Relaxed surfaces of Au3In7 (Im-3m)

Miller indices refer to the conventional cell with roughly a = 9.7 Å. A slab's termination, or an adsorbate's site, needn't be the most stable one. Unless it was free, the lattice is the bulk crystal's, which may come from another functional.

A (111) slab (24 Au and 56 In atoms), relaxed in r2SCAN:
80
Lattice="13.886 0 0 6.943 12.0256 0 0 0 25.6757" pbc="T T F"
In 0 0 7.228
In 13.886 5.477 8.145
In 11.686 9.287 8.145
In 16.086 9.287 8.145
Au 2.464 1.423 8.5
Au 11.422 1.423 8.5
Au 6.943 9.18 8.5
In 5.245 0.952 8.579
In 8.641 0.952 8.579
In 3.447 4.066 8.579
In 10.439 4.066 8.579
In 5.145 7.007 8.579
In 8.741 7.007 8.579
In 13.886 2.647 8.95
In 9.236 10.702 8.95
In 18.536 10.702 8.95
Au 11.575 6.683 9.167
Au 16.197 6.683 9.167
Au 13.886 10.685 9.167
In 6.943 4.009 9.325
In 13.886 8.017 10.113
Au 6.943 1.228 11.045
Au 4.535 5.399 11.045
Au 9.351 5.399 11.045
In 2.376 1.372 11.266
In 11.51 1.372 11.266
In 6.943 9.282 11.266
In 12.186 5.002 11.406
In 15.586 5.002 11.406
In 10.425 8.052 11.406
In 17.347 8.052 11.406
In 12.125 10.997 11.406
In 15.647 10.997 11.406
In 4.806 2.775 11.77
In 9.08 2.775 11.77
Au 13.886 2.762 11.831
In 6.943 6.476 11.77
Au 9.335 10.645 11.831
Au 18.437 10.645 11.831
In 0 0 12.735
In 13.886 8.017 12.941
Au 13.886 5.256 13.844
Au 11.494 9.398 13.844
Au 16.278 9.398 13.844
In 6.943 1.541 13.906
In 4.806 5.242 13.906
In 9.08 5.242 13.906
In 12.186 3.015 14.27
In 15.586 3.015 14.27
In 8.704 9.046 14.27
In 19.068 9.046 14.27
In 10.404 11.99 14.27
In 17.368 11.99 14.27
In 11.51 6.645 14.409
In 16.262 6.645 14.409
In 13.886 10.76 14.409
Au 4.535 2.618 14.63
Au 9.351 2.618 14.63
Au 6.943 6.789 14.63
In 0 0 15.562
In 6.943 4.009 16.35
Au 2.311 1.334 16.509
Au 11.575 1.334 16.509
Au 6.943 9.357 16.509
In 13.886 5.37 16.725
In 11.593 9.341 16.725
In 16.179 9.341 16.725
In 5.145 1.01 17.097
In 8.741 1.01 17.097
In 3.447 3.951 17.097
In 10.439 3.951 17.097
In 5.245 7.065 17.097
In 8.641 7.065 17.097
Au 11.422 6.594 17.176
Au 16.35 6.594 17.176
Au 13.886 10.863 17.176
In 13.886 2.54 17.531
In 9.143 10.756 17.531
In 18.629 10.756 17.531
In 13.886 8.017 18.448

A (111) slab (24 Au and 56 In atoms), relaxed in r2SCAN with the first 32 atoms held:
80
Lattice="13.886 0 0 6.943 12.0256 0 0 0 24.7345" pbc="T T F"
Au 2.312 1.335 10.953
Au 11.574 1.335 10.953
In 13.886 5.346 10.95
Au 6.943 9.356 10.953
In 11.573 9.353 10.95
In 16.199 9.353 10.95
In 5.207 1.002 11.423
In 8.679 1.002 11.423
In 3.471 4.009 11.423
In 10.414 4.009 11.423
In 5.207 7.015 11.423
In 8.679 7.015 11.423
In 13.886 2.671 11.896
Au 11.574 6.682 11.893
Au 16.198 6.682 11.893
In 9.256 10.69 11.896
Au 13.886 10.686 11.893
In 18.516 10.69 11.896
In 6.943 4.009 12.841
In 13.886 8.017 12.839
In 2.313 1.336 13.784
Au 6.943 1.339 13.787
In 11.573 1.336 13.784
Au 4.631 5.343 13.787
Au 9.255 5.343 13.787
In 6.943 9.354 13.784
In 12.15 5.011 14.257
In 15.622 5.011 14.257
In 10.414 8.017 14.257
In 17.357 8.017 14.257
In 12.15 11.023 14.257
In 15.622 11.023 14.257
In 13.886 8.017 7.102
In 0 0 7.16
Au 13.886 5.1 8.249
Au 11.36 9.476 8.249
Au 16.412 9.476 8.249
In 3.335 0.084 8.296
In 10.551 0.084 8.296
In 6.943 1.408 8.318
In 1.74 2.846 8.296
In 12.146 2.846 8.296
In 4.69 5.309 8.318
In 9.196 5.309 8.318
In 5.348 9.096 8.296
In 8.538 9.096 8.296
In 11.656 6.729 8.902
In 16.116 6.729 8.902
In 13.886 10.593 8.902
Au 4.547 2.625 9.165
Au 9.339 2.625 9.165
Au 6.943 6.775 9.165
In 6.943 4.009 10.004
In 0 0 10.058
In 4.647 2.683 14.5
In 9.239 2.683 14.5
In 6.943 6.66 14.5
Au 13.886 2.646 14.686
Au 9.234 10.703 14.686
Au 18.538 10.703 14.686
In 13.886 8.017 15.684
In 0 0 16.018
Au 13.886 5.347 16.521
Au 11.574 9.352 16.521
Au 16.198 9.352 16.521
In 6.943 1.669 16.821
In 4.917 5.179 16.821
In 8.969 5.179 16.821
Au 4.311 2.489 17.191
Au 9.575 2.489 17.191
In 12.275 3.056 17.173
In 15.497 3.056 17.173
Au 6.943 7.047 17.191
In 8.784 9.102 17.173
In 18.988 9.102 17.173
In 10.395 11.893 17.173
In 17.377 11.893 17.173
In 11.502 6.641 17.297
In 16.27 6.641 17.297
In 13.886 10.77 17.297

A (110) slab (12 Au and 28 In atoms), relaxed in r2SCAN:
40
Lattice="8.5034 0 0 -2.8345 8.0171 0 0 0 28.226" pbc="T T F"
In 4.252 0 7.587
In 1.684 2.632 8.129
In 3.985 5.385 8.129
Au 4.528 2.593 8.495
Au 1.141 5.424 8.495
In 7.258 1.239 8.624
In -1.589 6.778 8.624
In 0.021 4.005 10.59
In 5.648 4.013 10.59
Au 0.821 1.269 10.702
In 3.599 1.285 10.748
In 2.07 6.733 10.748
Au 4.848 6.748 10.702
In 7.005 1.034 12.306
In -1.336 6.983 12.306
In 1.877 2.704 12.97
Au 4.758 2.671 12.95
Au 0.911 5.346 12.95
In 3.792 5.314 12.97
In 4.252 0 14.123
In -1.417 4.009 14.103
In 0.958 1.305 15.256
Au 6.58 1.337 15.276
Au -0.911 6.68 15.276
In 4.711 6.712 15.256
In 4.333 2.974 15.92
In 1.336 5.043 15.92
In -0.765 2.724 17.478
Au 2.013 2.74 17.524
Au 3.656 5.278 17.524
In 6.434 5.293 17.478
In 2.814 0.004 17.636
In 2.855 8.013 17.636
In 4.08 2.77 19.602
In 1.589 5.247 19.602
Au 6.81 1.415 19.731
Au -1.141 6.602 19.731
In 1.151 1.377 20.097
In 4.518 6.641 20.097
In -1.417 4.009 20.639

A (211) slab (18 Au and 42 In atoms), relaxed in r2SCAN with the first 20 atoms held:
60
Lattice="8.5034 0 0 0 13.886 0 0 0 25.3635" pbc="T T F"
In 2.836 0 11.179
In 8.502 0 11.179
In 1.417 3.471 11.179
In 1.417 10.414 11.179
In 4.252 5.207 12.181
In 4.252 8.679 12.181
Au 3.781 2.312 12.513
In 6.613 2.313 12.514
In 0.944 6.943 12.516
Au 6.616 6.943 12.518
Au 3.781 11.574 12.513
In 6.613 11.573 12.514
In 4.724 0 13.85
Au 7.556 0 13.848
Au 1.888 4.631 13.852
In 7.559 4.63 13.851
Au 1.888 9.255 13.852
In 7.559 9.256 13.851
In 1.417 1.736 14.185
In 1.417 12.15 14.185
In 5.227 6.943 7.075
In 6.856 3.58 7.178
In 6.856 10.306 7.178
In 8.187 6.943 7.467
In 1.477 1.84 8.157
In 3.625 4.676 8.192
In 3.625 9.21 8.192
In 1.477 12.046 8.157
In 6.558 0 8.319
Au 3.634 0 8.588
Au 0.828 4.644 8.614
Au 0.828 9.242 8.614
In 4.712 2.381 9.736
In 4.712 11.505 9.736
In 1.93 6.943 9.832
Au 7.576 2.31 9.871
Au 4.725 6.943 9.947
Au 7.576 11.576 9.871
In 6.959 5.167 10.176
In 6.959 8.719 10.176
In 4.336 3.616 14.983
In 2.963 6.943 15.022
In 4.336 10.27 14.983
In 5.844 6.943 15.273
Au 1.069 0 16.438
Au 6.664 4.575 16.545
Au 6.664 9.311 16.545
In 7.353 1.715 16.623
In 0.962 4.65 16.632
In 0.962 9.236 16.632
In 7.353 12.171 16.623
In 4.107 0 16.705
Au 4.843 2.513 17.457
Au 4.843 11.373 17.457
In 2.127 2.223 17.749
Au 2.148 6.943 17.658
In 2.127 11.663 17.749
In 7.664 6.943 18.015
In 4.29 5.192 18.123
In 4.29 8.694 18.123

A (100) slab (18 Au and 42 In atoms), relaxed in r2SCAN with the first 32 atoms held:
60
Lattice="9.8189 0 0 0 9.8189 0 0 0 30.6974" pbc="T T F"
In 1.636 1.636 12.075
In 8.183 1.636 12.075
Au 4.909 4.909 12.079
In 1.636 8.183 12.075
In 8.183 8.183 12.075
In 4.909 0 12.894
In 0 4.909 12.894
Au 0 0 13.709
In 3.274 3.274 13.713
In 6.545 3.274 13.713
In 3.274 6.545 13.713
In 6.545 6.545 13.713
In 2.455 0 15.349
In 7.364 0 15.349
Au 4.909 1.64 15.349
In 0 2.455 15.349
Au 1.64 4.909 15.349
Au 8.179 4.909 15.349
In 0 7.364 15.349
Au 4.909 8.179 15.349
Au 0 0 16.989
In 3.274 3.274 16.985
In 6.545 3.274 16.985
In 3.274 6.545 16.985
In 6.545 6.545 16.985
In 4.909 0 17.803
In 0 4.909 17.803
In 1.636 1.636 18.622
In 8.183 1.636 18.622
Au 4.909 4.909 18.618
In 1.636 8.183 18.622
In 8.183 8.183 18.622
Au 0 0 8.172
In 1.869 1.869 8.922
In 7.95 1.869 8.922
In 1.869 7.95 8.922
In 7.95 7.95 8.922
In 4.909 2.535 10.167
In 2.535 4.909 10.167
In 7.283 4.909 10.167
In 4.909 7.283 10.167
Au 3.397 0 10.542
Au 6.422 0 10.542
Au 0 3.397 10.542
Au 0 6.422 10.542
Au 3.362 0 20.145
Au 6.457 0 20.145
Au 0 3.362 20.145
Au 0 6.457 20.145
In 4.909 2.569 20.519
In 2.569 4.909 20.519
In 7.25 4.909 20.519
In 4.909 7.25 20.519
In 1.89 1.89 21.861
In 7.929 1.89 21.861
In 1.89 7.929 21.861
In 7.929 7.929 21.861
Au 0 0 22.555
In 4.909 0 22.799
In 0 4.909 22.799
